Relaxed crystal structures

MgSnO (I4/mmm), relaxed in r2SCAN+rVV10:
{"group": "I4/mmm", "cell": {"a": 2.919, "c": 24.123}, "sites": [["Mg", "4e", 0, 0, 0.2067], ["Sn", "4e", 0, 0, 0.0615], ["O", "4e", 0, 0, 0.2948]]}

MgSnO (I4/mmm), relaxed in r2SCAN+rVV10:
{"group": "I4/mmm", "cell": {"a": 2.928, "c": 23.078}, "sites": [["O", "4e", 0, 0, 0.2036], ["Sn", "4e", 0, 0, 0.0648], ["Mg", "4e", 0, 0, 0.2956]]}

MgSnO (P3m1), relaxed in r2SCAN+rVV10:
{"group": "P3m1", "cell": {"a": 3.136, "c": 10.997}, "sites": [["Sn", "1a", 0, 0, 0], ["O", "1b", "1/3", "2/3", 0.1844], ["Mg", "1c", "2/3", "1/3", 0.2627], ["O", "1a", 0, 0, 0.3989], ["Mg", "1b", "1/3", "2/3", 0.4828], ["Sn", "1c", "2/3", "1/3", 0.7213]]}

MgSnO (P4/nmm), relaxed in r2SCAN+rVV10:
{"group": "P4/nmm", "origin": 2, "cell": {"a": 3.956, "c": 7.553}, "sites": [["O", "2a", 0.75, 0.25, 0], ["Mg", "2c", 0.25, 0.25, 0.0225], ["Sn", "2c", 0.25, 0.25, 0.5656]]}

MgO (P4/mmm), no spin, relaxed in r2SCAN+rVV10:
{"group": "P4/mmm", "cell": {"a": 2.799, "c": 3.962}, "sites": [["Mg", "1a", 0, 0, 0], ["O", "1c", 0.5, 0.5, 0]]}

MgSnO (P4/mmm), relaxed in r2SCAN+rVV10:
{"group": "P4/mmm", "cell": {"a": 2.988, "c": 129.769}, "sites": [["Sn", "1a", 0, 0, 0], ["Sn", "2g", 0, 0, 0.0236], ["Sn", "2g", 0, 0, 0.0472], ["Sn", "2g", 0, 0, 0.0709], ["Sn", "2g", 0, 0, 0.0945], ["Sn", "2g", 0, 0, 0.1181], ["Sn", "2g", 0, 0, 0.1417], ["Sn", "2g", 0, 0, 0.1654], ["Sn", "2g", 0, 0, 0.1889], ["Sn", "2g", 0, 0, 0.2126], ["Sn", "2g", 0, 0, 0.2362], ["Sn", "2g", 0, 0, 0.2599], ["Sn", "2g", 0, 0, 0.2832], ["O", "2g", 0, 0, 0.3067], ["Mg", "2h", 0.5, 0.5, 0.3068], ["Mg", "2g", 0, 0, 0.3229], ["O", "2h", 0.5, 0.5, 0.3229], ["O", "2g", 0, 0, 0.339], ["Mg", "2h", 0.5, 0.5, 0.339], ["Mg", "2g", 0, 0, 0.3551], ["O", "2h", 0.5, 0.5, 0.3551], ["O", "2g", 0, 0, 0.3712], ["Mg", "2h", 0.5, 0.5, 0.3712], ["Mg", "2g", 0, 0, 0.3873], ["O", "2h", 0.5, 0.5, 0.3873], ["O", "2g", 0, 0, 0.4034], ["Mg", "2h", 0.5, 0.5, 0.4034], ["Mg", "2g", 0, 0, 0.4195], ["O", "2h", 0.5, 0.5, 0.4195], ["O", "2g", 0, 0, 0.4356], ["Mg", "2h", 0.5, 0.5, 0.4356], ["Mg", "2g", 0, 0, 0.4517], ["O", "2h", 0.5, 0.5, 0.4517], ["O", "2g", 0, 0, 0.4678], ["Mg", "2h", 0.5, 0.5, 0.4678], ["Mg", "2g", 0, 0, 0.4839], ["O", "2h", 0.5, 0.5, 0.4839], ["O", "1b", 0, 0, 0.5], ["Mg", "1d", 0.5, 0.5, 0.5]]}

MgSnO (Pmmm), relaxed in r2SCAN+rVV10:
{"group": "Pmmm", "cell": {"a": 3.024, "b": 2.981, "c": 125.813}, "sites": [["Sn", "1a", 0, 0, 0], ["Sn", "2s", 0.5, 0, 0.0231], ["Sn", "2q", 0, 0, 0.0462], ["Sn", "2s", 0.5, 0, 0.0693], ["Sn", "2q", 0, 0, 0.0924], ["Sn", "2s", 0.5, 0, 0.1155], ["Sn", "2q", 0, 0, 0.1386], ["Sn", "2s", 0.5, 0, 0.1618], ["Sn", "2q", 0, 0, 0.1847], ["Sn", "2s", 0.5, 0, 0.208], ["Sn", "2q", 0, 0, 0.231], ["Sn", "2s", 0.5, 0, 0.2543], ["Sn", "2q", 0, 0, 0.2768], ["O", "2q", 0, 0, 0.3012], ["Mg", "2t", 0.5, 0.5, 0.3013], ["Mg", "2q", 0, 0, 0.3179], ["O", "2t", 0.5, 0.5, 0.3179], ["O", "2q", 0, 0, 0.3344], ["Mg", "2t", 0.5, 0.5, 0.3344], ["Mg", "2q", 0, 0, 0.351], ["O", "2t", 0.5, 0.5, 0.351], ["O", "2q", 0, 0, 0.3675], ["Mg", "2t", 0.5, 0.5, 0.3675], ["Mg", "2q", 0, 0, 0.3841], ["O", "2t", 0.5, 0.5, 0.3841], ["O", "2q", 0, 0, 0.4007], ["Mg", "2t", 0.5, 0.5, 0.4007], ["Mg", "2q", 0, 0, 0.4172], ["O", "2t", 0.5, 0.5, 0.4172], ["O", "2q", 0, 0, 0.4338], ["Mg", "2t", 0.5, 0.5, 0.4338], ["Mg", "2q", 0, 0, 0.4503], ["O", "2t", 0.5, 0.5, 0.4503], ["O", "2q", 0, 0, 0.4669], ["Mg", "2t", 0.5, 0.5, 0.4669], ["Mg", "2q", 0, 0, 0.4834], ["O", "2t", 0.5, 0.5, 0.4834], ["O", "1c", 0, 0, 0.5], ["Mg", "1h", 0.5, 0.5, 0.5]]}

MgSnO (Pmma), relaxed in r2SCAN+rVV10:
{"group": "Pmma", "cell": {"a": 4.263, "b": 4.265, "c": 70.502}, "sites": [["Sn", "2e", 0.25, 0, 0.0124], ["Sn", "2f", 0.25, 0.5, 0.0374], ["Sn", "2f", 0.75, 0.5, 0.0623], ["Sn", "2e", 0.75, 0, 0.0872], ["Sn", "2e", 0.25, 0, 0.1122], ["Sn", "2f", 0.25, 0.5, 0.1371], ["Sn", "2f", 0.75, 0.5, 0.1622], ["Sn", "2e", 0.75, 0, 0.1872], ["Sn", "2e", 0.25, 0, 0.2124], ["Sn", "2f", 0.25, 0.5, 0.2378], ["Sn", "2f", 0.75, 0.5, 0.2631], ["Sn", "2e", 0.75, 0, 0.2915], ["O", "2e", 0.75, 0, 0.3377], ["O", "2f", 0.25, 0.5, 0.3374], ["Mg", "2e", 0.25, 0, 0.3378], ["Mg", "2f", 0.75, 0.5, 0.3381], ["Mg", "2e", 0.75, 0, 0.3673], ["Mg", "2f", 0.25, 0.5, 0.3672], ["O", "2e", 0.25, 0, 0.3673], ["O", "2f", 0.75, 0.5, 0.3674], ["O", "2e", 0.75, 0, 0.3968], ["O", "2f", 0.25, 0.5, 0.3968], ["Mg", "2e", 0.25, 0, 0.3968], ["Mg", "2f", 0.75, 0.5, 0.3968], ["Mg", "2e", 0.75, 0, 0.4263], ["Mg", "2f", 0.25, 0.5, 0.4263], ["O", "2e", 0.25, 0, 0.4263], ["O", "2f", 0.75, 0.5, 0.4263], ["O", "2e", 0.75, 0, 0.4558], ["O", "2f", 0.25, 0.5, 0.4558], ["Mg", "2e", 0.25, 0, 0.4558], ["Mg", "2f", 0.75, 0.5, 0.4558], ["Mg", "2e", 0.75, 0, 0.4853], ["Mg", "2f", 0.25, 0.5, 0.4853], ["O", "2e", 0.25, 0, 0.4853], ["O", "2f", 0.75, 0.5, 0.4853]]}

MgSnO (Pmma), relaxed in r2SCAN+rVV10:
{"group": "Pmma", "cell": {"a": 5.918, "b": 66.852, "c": 3.009}, "sites": [["Sn", "2e", 0.25, 0, 0.1307], ["Sn", "4k", 0.25, 0.0445, 0.3714], ["Sn", "4k", 0.25, 0.0889, 0.1289], ["Sn", "4k", 0.25, 0.1335, 0.3685], ["Sn", "4k", 0.25, 0.1779, 0.1197], ["Sn", "4k", 0.25, 0.2228, 0.3971], ["Sn", "4k", 0.25, 0.2659, 0.0225], ["O", "4k", 0.25, 0.3122, 0.0009], ["Mg", "4h", 0, 0.3124, 0.5], ["Mg", "4k", 0.25, 0.3436, 0.0002], ["O", "4h", 0, 0.3436, 0.5], ["O", "4k", 0.25, 0.3749, 0], ["Mg", "4h", 0, 0.3749, 0.5], ["Mg", "4k", 0.25, 0.4062, 0], ["O", "4h", 0, 0.4062, 0.5], ["O", "4k", 0.25, 0.4375, 0], ["Mg", "4h", 0, 0.4375, 0.5], ["Mg", "4k", 0.25, 0.4687, 0], ["O", "4h", 0, 0.4687, 0.5], ["O", "2f", 0.25, 0.5, 0], ["Mg", "2d", 0, 0.5, 0.5]]}

MgSnO (Pmmm), relaxed in r2SCAN+rVV10:
{"group": "Pmmm", "cell": {"a": 2.994, "b": 2.996, "c": 127.951}, "sites": [["Sn", "1a", 0, 0, 0], ["Sn", "2s", 0.5, 0, 0.0228], ["Sn", "2s", 0.5, 0, 0.047], ["Sn", "2t", 0.5, 0.5, 0.0695], ["Sn", "2t", 0.5, 0.5, 0.0936], ["Sn", "2r", 0, 0.5, 0.1164], ["Sn", "2r", 0, 0.5, 0.1404], ["Sn", "2q", 0, 0, 0.1631], ["Sn", "2q", 0, 0, 0.1871], ["Sn", "2s", 0.5, 0, 0.21], ["Sn", "2s", 0.5, 0, 0.2339], ["Sn", "2t", 0.5, 0.5, 0.2568], ["Sn", "2t", 0.5, 0.5, 0.2804], ["Mg", "2q", 0, 0, 0.3043], ["O", "2t", 0.5, 0.5, 0.3042], ["O", "2q", 0, 0, 0.3206], ["Mg", "2t", 0.5, 0.5, 0.3206], ["Mg", "2q", 0, 0, 0.3369], ["O", "2t", 0.5, 0.5, 0.3369], ["O", "2q", 0, 0, 0.3532], ["Mg", "2t", 0.5, 0.5, 0.3532], ["Mg", "2q", 0, 0, 0.3695], ["O", "2t", 0.5, 0.5, 0.3695], ["O", "2q", 0, 0, 0.3858], ["Mg", "2t", 0.5, 0.5, 0.3858], ["Mg", "2q", 0, 0, 0.4022], ["O", "2t", 0.5, 0.5, 0.4022], ["O", "2q", 0, 0, 0.4185], ["Mg", "2t", 0.5, 0.5, 0.4185], ["Mg", "2q", 0, 0, 0.4348], ["O", "2t", 0.5, 0.5, 0.4348], ["O", "2q", 0, 0, 0.4511], ["Mg", "2t", 0.5, 0.5, 0.4511], ["Mg", "2q", 0, 0, 0.4674], ["O", "2t", 0.5, 0.5, 0.4674], ["O", "2q", 0, 0, 0.4837], ["Mg", "2t", 0.5, 0.5, 0.4837], ["Mg", "1c", 0, 0, 0.5], ["O", "1h", 0.5, 0.5, 0.5]]}

MgSnO (P4/mmm), no spin, relaxed in r2SCAN+rVV10:
{"group": "P4/mmm", "cell": {"a": 2.983, "c": 68.019}, "sites": [["Sn", "1a", 0, 0, 0], ["Sn", "2g", 0, 0, 0.0452], ["Sn", "2g", 0, 0, 0.0902], ["Sn", "2g", 0, 0, 0.1355], ["Sn", "2g", 0, 0, 0.1806], ["Sn", "2g", 0, 0, 0.2259], ["Sn", "2g", 0, 0, 0.2703], ["O", "2g", 0, 0, 0.3154], ["Mg", "2h", 0.5, 0.5, 0.3156], ["Mg", "2g", 0, 0, 0.3463], ["O", "2h", 0.5, 0.5, 0.3463], ["O", "2g", 0, 0, 0.377], ["Mg", "2h", 0.5, 0.5, 0.377], ["Mg", "2g", 0, 0, 0.4078], ["O", "2h", 0.5, 0.5, 0.4078], ["O", "2g", 0, 0, 0.4385], ["Mg", "2h", 0.5, 0.5, 0.4385], ["Mg", "2g", 0, 0, 0.4693], ["O", "2h", 0.5, 0.5, 0.4693], ["O", "1b", 0, 0, 0.5], ["Mg", "1d", 0.5, 0.5, 0.5]]}

MgSnO (C2/m), relaxed in r2SCAN+rVV10:
{"group": "C2/m", "cell": {"a": 125.633, "b": 2.981, "c": 2.983, "beta": 88.86}, "sites": [["Mg", "4i", 0.1584, 0, 0.3266], ["Mg", "4i", 0.1917, 0, 0.2988], ["Mg", "4i", 0.225, 0, 0.2709], ["Mg", "4i", 0.2583, 0, 0.243], ["Mg", "4i", 0.2916, 0, 0.2152], ["Mg", "4i", 0.3249, 0, 0.1873], ["Sn", "4i", 0.3661, 0, 0.1569], ["Sn", "4i", 0.3901, 0, 0.0553], ["Sn", "4i", 0.4146, 0, 0.1283], ["Sn", "4i", 0.439, 0, 1.009], ["Sn", "4i", 0.4634, 0, 1.0801], ["Sn", "4i", 0.4877, 0, 0.9657], ["O", "4i", 0.1751, 0, 0.3127], ["O", "4i", 0.2084, 0, 0.2848], ["O", "4i", 0.2417, 0, 0.257], ["O", "4i", 0.275, 0, 0.2291], ["O", "4i", 0.3083, 0, 0.2012], ["O", "4i", 0.3417, 0, 0.1733]]}
